Relaxed structures: MgAg2F8

In MgAg2F8, every Mg atom was replaced by Ca or Sr. Each began in the structure of MgAg2F8, and the atoms and the lattice relaxed within its symmetry.

MgAg2F8 (I422), unstable to distortion according to a learned potential, relaxed in TM (VASP):
{"group": "I422", "cell": {"a": 5.28, "c": 9.907}, "sites": [["Ag", "4d", 0, 0.5, 0.25], ["F", "16k", 0.1751, 0.2973, 0.8855], ["Mg", "2a", 0, 0, 0]]}

MgAg2F8 (I422), unstable to distortion according to a learned potential, relaxed in vdW-DF-cx (SIESTA):
{"group": "I422", "cell": {"a": 5.355, "c": 10.029}, "sites": [["Ag", "4d", 0, 0.5, 0.25], ["F", "16k", 0.1766, 0.2992, 0.8848], ["Mg", "2a", 0, 0, 0]]}

SrAg2F8 (I422), relaxed in HSE06 (VASP):
{"group": "I422", "cell": {"a": 5.695, "c": 11.249}, "sites": [["Ag", "4d", 0, 0.5, 0.25], ["F", "16k", 0.1619, 0.3216, 0.8681], ["Sr", "2a", 0, 0, 0]]}

SrAg2F8 (I422), relaxed in PBEsol (GPAW):
{"group": "I422", "cell": {"a": 5.607, "c": 11.154}, "sites": [["Ag", "4d", 0, 0.5, 0.25], ["F", "16k", 0.1684, 0.3207, 0.8695], ["Sr", "2a", 0, 0, 0]]}

SrAg2F8 (I422), relaxed in r2SCAN (VASP):
{"group": "I422", "cell": {"a": 5.557, "c": 11.289}, "sites": [["Ag", "4d", 0, 0.5, 0.25], ["F", "16k", 0.1724, 0.3188, 0.8682], ["Sr", "2a", 0, 0, 0]]}

SrAg2F8 (I422), relaxed in vdW-DF-cx (SIESTA):
{"group": "I422", "cell": {"a": 5.572, "c": 11.222}, "sites": [["Ag", "4d", 0, 0.5, 0.25], ["F", "16k", 0.1791, 0.3205, 0.8708], ["Sr", "2a", 0, 0, 0]]}
